Relaxed structures from a DFT study of the step BH3(g) → BH2* + H* (at the two atoms of one dimer (bare Si and bare Si)) on clean Si(001)-2×1

They can include metastable forms, forms that only their symmetry keeps from distorting, and reference structures, such as a clean host or a free molecule. Many lattices were held, and may come from another functional. Learned potentials proposed many of the starting structures, and made any amorphous part.

A slab (1 B, 35 H and 112 Si atoms), relaxed in r2SCAN+rVV10 with the first 64 atoms held:
148
Lattice="15.3748 0 0 0 15.3748 0 0 0 21" pbc="T T F"
H 1.922 0.789 4.75
H 5.766 0.789 4.75
H 9.609 0.789 4.75
H 13.453 0.789 4.75
H 1.922 3.055 4.75
H 5.766 3.055 4.75
H 9.609 3.055 4.75
H 13.453 3.055 4.75
H 1.922 4.633 4.75
H 5.766 4.633 4.75
H 9.609 4.633 4.75
H 13.453 4.633 4.75
H 1.922 6.899 4.75
H 5.766 6.899 4.75
H 9.609 6.899 4.75
H 13.453 6.899 4.75
H 1.922 8.476 4.75
H 5.766 8.476 4.75
H 9.609 8.476 4.75
H 13.453 8.476 4.75
H 1.922 10.742 4.75
H 5.766 10.742 4.75
H 9.609 10.742 4.75
H 13.453 10.742 4.75
H 1.922 12.32 4.75
H 5.766 12.32 4.75
H 9.609 12.32 4.75
H 13.453 12.32 4.75
H 1.922 14.586 4.75
H 5.766 14.586 4.75
H 9.609 14.586 4.75
H 13.453 14.586 4.75
Si 1.922 1.922 5.718
Si 5.766 1.922 5.718
Si 9.609 1.922 5.718
Si 13.453 1.922 5.718
Si 1.922 5.766 5.718
Si 5.766 5.766 5.718
Si 9.609 5.766 5.718
Si 13.453 5.766 5.718
Si 1.922 9.609 5.718
Si 5.766 9.609 5.718
Si 9.609 9.609 5.718
Si 13.453 9.609 5.718
Si 1.922 13.453 5.718
Si 5.766 13.453 5.718
Si 9.609 13.453 5.718
Si 13.453 13.453 5.718
Si 0 1.922 7.077
Si 3.844 1.922 7.077
Si 7.687 1.922 7.077
Si 11.531 1.922 7.077
Si 0 5.766 7.077
Si 3.844 5.766 7.077
Si 7.687 5.766 7.077
Si 11.531 5.766 7.077
Si 0 9.609 7.077
Si 3.844 9.609 7.077
Si 7.687 9.609 7.077
Si 11.531 9.609 7.077
Si 0 13.453 7.077
Si 3.844 13.453 7.077
Si 7.687 13.453 7.077
Si 11.531 13.453 7.077
Si 3.861 0 8.436
Si 7.624 0 8.431
Si 11.544 0 8.435
Si 15.311 0 8.43
Si 3.904 3.842 8.428
Si 7.672 3.841 8.432
Si 11.59 3.843 8.433
Si 15.356 3.844 8.434
Si 3.86 7.687 8.435
Si 7.63 7.687 8.428
Si 11.555 7.687 8.429
Si 15.311 7.687 8.431
Si 3.904 11.532 8.428
Si 7.672 11.533 8.432
Si 11.59 11.531 8.433
Si 15.356 11.531 8.434
Si 1.89 0 9.688
Si 9.575 0 9.693
Si 1.951 3.844 9.687
Si 9.634 3.843 9.694
Si 1.89 7.687 9.689
Si 9.588 7.687 9.679
Si 1.952 11.531 9.687
Si 9.634 11.532 9.694
Si 5.74 0 9.892
Si 13.425 0 9.887
Si 5.792 3.836 9.881
Si 13.479 3.846 9.89
Si 5.744 7.687 9.884
Si 13.427 7.687 9.892
Si 5.792 11.538 9.881
Si 13.478 11.529 9.89
Si 1.923 1.922 11.012
Si 9.611 1.921 11.022
Si 1.921 5.764 11.014
Si 9.641 5.768 10.997
Si 1.921 9.61 11.013
Si 9.641 9.606 10.996
Si 1.923 13.452 11.012
Si 9.611 13.454 11.023
Si 5.769 1.922 11.302
Si 13.455 1.921 11.295
Si 5.757 5.759 11.282
Si 13.443 5.764 11.302
Si 5.757 9.615 11.282
Si 13.443 9.611 11.302
Si 5.769 13.452 11.301
Si 13.455 13.454 11.294
Si 0.109 1.815 12.546
Si 3.737 2.029 12.547
Si 3.737 5.656 12.547
Si 11.401 5.697 12.539
Si 7.804 5.784 12.499
Si 0.102 5.871 12.545
Si 0.103 9.503 12.545
Si 7.804 9.589 12.499
Si 3.737 9.72 12.547
Si 11.401 9.678 12.539
Si 3.738 13.347 12.548
Si 0.108 13.558 12.546
Si 7.796 1.804 12.562
Si 11.432 2.023 12.552
Si 11.432 13.353 12.553
Si 7.795 13.57 12.562
Si 2.853 0 13.282
Si 10.545 0 13.291
Si 0.989 3.845 13.281
Si 8.732 3.801 13.295
Si 2.858 7.688 13.279
Si 0.99 11.528 13.281
Si 8.73 11.572 13.295
Si 8.412 7.687 13.74
Si 10.877 7.688 13.693
Si 0.629 -0.001 14.003
Si 8.319 0 14.019
Si 3.215 3.842 14.005
Si 10.945 3.856 13.987
Si 0.634 7.687 13.996
Si 3.216 11.533 14.006
Si 10.944 11.519 13.987
H 11.394 7.688 15.098
B 8.889 7.687 15.625
H 9.09 6.65 16.18
H 9.088 8.725 16.18

A slab (1 B, 35 H and 112 Si atoms), relaxed in rev-vdW-DF2 with the first 64 atoms held:
148
Lattice="15.3748 0 0 0 15.3748 0 0 0 21" pbc="T T F"
H 1.922 0.789 4.75
H 5.766 0.789 4.75
H 9.609 0.789 4.75
H 13.453 0.789 4.75
H 1.922 3.055 4.75
H 5.766 3.055 4.75
H 9.609 3.055 4.75
H 13.453 3.055 4.75
H 1.922 4.633 4.75
H 5.766 4.633 4.75
H 9.609 4.633 4.75
H 13.453 4.633 4.75
H 1.922 6.899 4.75
H 5.766 6.899 4.75
H 9.609 6.899 4.75
H 13.453 6.899 4.75
H 1.922 8.476 4.75
H 5.766 8.476 4.75
H 9.609 8.476 4.75
H 13.453 8.476 4.75
H 1.922 10.742 4.75
H 5.766 10.742 4.75
H 9.609 10.742 4.75
H 13.453 10.742 4.75
H 1.922 12.32 4.75
H 5.766 12.32 4.75
H 9.609 12.32 4.75
H 13.453 12.32 4.75
H 1.922 14.586 4.75
H 5.766 14.586 4.75
H 9.609 14.586 4.75
H 13.453 14.586 4.75
Si 1.922 1.922 5.718
Si 5.766 1.922 5.718
Si 9.609 1.922 5.718
Si 13.453 1.922 5.718
Si 1.922 5.766 5.718
Si 5.766 5.766 5.718
Si 9.609 5.766 5.718
Si 13.453 5.766 5.718
Si 1.922 9.609 5.718
Si 5.766 9.609 5.718
Si 9.609 9.609 5.718
Si 13.453 9.609 5.718
Si 1.922 13.453 5.718
Si 5.766 13.453 5.718
Si 9.609 13.453 5.718
Si 13.453 13.453 5.718
Si 0 1.922 7.077
Si 3.844 1.922 7.077
Si 7.687 1.922 7.077
Si 11.531 1.922 7.077
Si 0 5.766 7.077
Si 3.844 5.766 7.077
Si 7.687 5.766 7.077
Si 11.531 5.766 7.077
Si 0 9.609 7.077
Si 3.844 9.609 7.077
Si 7.687 9.609 7.077
Si 11.531 9.609 7.077
Si 0 13.453 7.077
Si 3.844 13.453 7.077
Si 7.687 13.453 7.077
Si 11.531 13.453 7.077
Si 3.861 0 8.447
Si 7.624 0 8.444
Si 11.544 0 8.446
Si 15.311 0 8.442
Si 3.903 3.842 8.441
Si 7.671 3.841 8.442
Si 11.591 3.843 8.445
Si 15.355 3.844 8.445
Si 3.86 7.687 8.446
Si 7.632 7.687 8.44
Si 11.556 7.687 8.44
Si 15.31 7.687 8.445
Si 3.903 11.532 8.441
Si 7.672 11.534 8.442
Si 11.591 11.532 8.445
Si 15.355 11.531 8.445
Si 1.892 -0.001 9.712
Si 9.576 0 9.718
Si 1.949 3.844 9.712
Si 9.633 3.842 9.716
Si 1.892 7.687 9.714
Si 9.59 7.687 9.704
Si 1.949 11.531 9.712
Si 9.633 11.534 9.716
Si 5.739 0 9.912
Si 13.424 0 9.905
Si 5.793 3.836 9.899
Si 13.479 3.847 9.91
Si 5.745 7.687 9.902
Si 13.426 7.687 9.913
Si 5.793 11.539 9.899
Si 13.479 11.528 9.91
Si 1.923 1.922 11.048
Si 9.643 5.766 11.031
Si 1.921 9.61 11.05
Si 9.643 9.609 11.03
Si 1.923 13.452 11.049
Si 9.613 1.921 11.058
Si 1.921 5.764 11.051
Si 9.613 13.454 11.059
Si 5.77 1.923 11.328
Si 13.456 1.921 11.32
Si 5.756 5.759 11.307
Si 13.442 5.764 11.331
Si 5.756 9.616 11.307
Si 13.442 9.611 11.331
Si 5.77 13.451 11.328
Si 13.456 13.454 11.319
Si 7.801 5.78 12.538
Si 7.8 9.593 12.538
Si 0.103 1.805 12.59
Si 7.792 1.794 12.606
Si 3.743 2.039 12.59
Si 11.439 2.033 12.595
Si 3.743 5.646 12.591
Si 11.403 5.685 12.584
Si 0.097 5.88 12.589
Si 0.097 9.493 12.589
Si 3.742 9.73 12.591
Si 11.403 9.69 12.583
Si 3.744 13.337 12.591
Si 11.439 13.344 12.596
Si 0.103 13.567 12.59
Si 7.791 13.58 12.606
Si 2.853 0 13.325
Si 10.544 0.001 13.334
Si 0.991 3.844 13.326
Si 8.74 3.795 13.347
Si 2.858 7.688 13.323
Si 0.991 11.528 13.326
Si 8.739 11.578 13.347
Si 10.886 7.688 13.737
Si 8.399 7.687 13.791
Si 0.613 -0.001 14.09
Si 8.302 -0.001 14.107
Si 3.233 3.842 14.094
Si 10.971 3.855 14.081
Si 0.618 7.686 14.086
Si 3.233 11.533 14.095
Si 10.97 11.52 14.08
H 11.428 7.688 15.147
B 8.913 7.687 15.67
H 9.117 6.64 16.224
H 9.115 8.733 16.224

A slab (1 B, 35 H and 112 Si atoms), relaxed in PBEsol with the first 64 atoms held:
148
Lattice="15.3748 0 0 0 15.3748 0 0 0 21" pbc="T T F"
H 1.922 0.789 4.75
H 5.766 0.789 4.75
H 9.609 0.789 4.75
H 13.453 0.789 4.75
H 1.922 3.055 4.75
H 5.766 3.055 4.75
H 9.609 3.055 4.75
H 13.453 3.055 4.75
H 1.922 4.633 4.75
H 5.766 4.633 4.75
H 9.609 4.633 4.75
H 13.453 4.633 4.75
H 1.922 6.899 4.75
H 5.766 6.899 4.75
H 9.609 6.899 4.75
H 13.453 6.899 4.75
H 1.922 8.476 4.75
H 5.766 8.476 4.75
H 9.609 8.476 4.75
H 13.453 8.476 4.75
H 1.922 10.742 4.75
H 5.766 10.742 4.75
H 9.609 10.742 4.75
H 13.453 10.742 4.75
H 1.922 12.32 4.75
H 5.766 12.32 4.75
H 9.609 12.32 4.75
H 13.453 12.32 4.75
H 1.922 14.586 4.75
H 5.766 14.586 4.75
H 9.609 14.586 4.75
H 13.453 14.586 4.75
Si 1.922 1.922 5.718
Si 5.766 1.922 5.718
Si 9.609 1.922 5.718
Si 13.453 1.922 5.718
Si 1.922 5.766 5.718
Si 5.766 5.766 5.718
Si 9.609 5.766 5.718
Si 13.453 5.766 5.718
Si 1.922 9.609 5.718
Si 5.766 9.609 5.718
Si 9.609 9.609 5.718
Si 13.453 9.609 5.718
Si 1.922 13.453 5.718
Si 5.766 13.453 5.718
Si 9.609 13.453 5.718
Si 13.453 13.453 5.718
Si 0 1.922 7.077
Si 3.844 1.922 7.077
Si 7.687 1.922 7.077
Si 11.531 1.922 7.077
Si 0 5.766 7.077
Si 3.844 5.766 7.077
Si 7.687 5.766 7.077
Si 11.531 5.766 7.077
Si 0 9.609 7.077
Si 3.844 9.609 7.077
Si 7.687 9.609 7.077
Si 11.531 9.609 7.077
Si 0 13.453 7.077
Si 3.844 13.453 7.077
Si 7.687 13.453 7.077
Si 11.531 13.453 7.077
Si 3.859 0 8.435
Si 7.618 0 8.433
Si 11.543 0 8.435
Si 15.305 0 8.43
Si 3.911 3.842 8.429
Si 7.668 3.84 8.426
Si 11.601 3.842 8.429
Si 15.358 3.844 8.433
Si 3.861 7.687 8.436
Si 7.632 7.687 8.437
Si 11.549 7.687 8.433
Si 15.303 7.687 8.435
Si 3.911 11.532 8.429
Si 7.669 11.535 8.426
Si 11.601 11.533 8.429
Si 15.359 11.531 8.433
Si 1.887 0 9.688
Si 9.574 0 9.695
Si 1.954 3.844 9.687
Si 9.636 3.835 9.674
Si 1.889 7.687 9.689
Si 9.589 7.687 9.702
Si 1.955 11.531 9.687
Si 9.636 11.54 9.674
Si 5.734 0 9.893
Si 13.42 0 9.887
Si 5.797 3.837 9.882
Si 13.485 3.845 9.889
Si 5.742 7.687 9.888
Si 13.418 7.687 9.897
Si 5.797 11.537 9.882
Si 13.485 11.529 9.889
Si 1.924 1.922 11.016
Si 9.615 1.925 11.018
Si 9.636 5.744 11.001
Si 1.922 5.765 11.018
Si 1.922 9.61 11.017
Si 9.637 9.63 11
Si 1.924 13.452 11.017
Si 9.615 13.45 11.02
Si 5.769 1.922 11.298
Si 13.457 1.921 11.29
Si 5.758 5.757 11.282
Si 13.444 5.76 11.301
Si 5.757 9.617 11.283
Si 13.445 9.614 11.302
Si 5.769 13.452 11.297
Si 13.457 13.453 11.289
Si 0.105 1.797 12.546
Si 3.742 2.047 12.547
Si 11.436 2.045 12.548
Si 3.74 5.64 12.548
Si 11.407 5.623 12.54
Si 7.8 5.785 12.506
Si 0.101 5.886 12.545
Si 0.102 9.485 12.546
Si 7.801 9.586 12.505
Si 3.74 9.738 12.549
Si 11.407 9.752 12.54
Si 3.743 13.329 12.548
Si 11.437 13.331 12.549
Si 0.105 13.573 12.546
Si 7.796 1.787 12.554
Si 7.796 13.586 12.555
Si 2.842 0.001 13.233
Si 10.535 0 13.231
Si 1.003 3.843 13.234
Si 2.845 7.689 13.232
Si 1.005 11.528 13.235
Si 8.748 3.791 13.26
Si 8.747 11.581 13.26
Si 10.729 7.688 13.446
Si 8.386 7.686 13.748
Si 8.327 -0.001 14.036
Si 3.213 3.843 14.032
Si 0.636 7.685 14.025
Si 3.215 11.534 14.034
Si 0.633 15.373 14.027
Si 10.949 3.832 14.056
Si 10.947 11.543 14.054
H 10.934 7.688 15.075
B 9.584 7.687 15.388
H 9.551 6.64 15.989
H 9.549 8.737 15.986
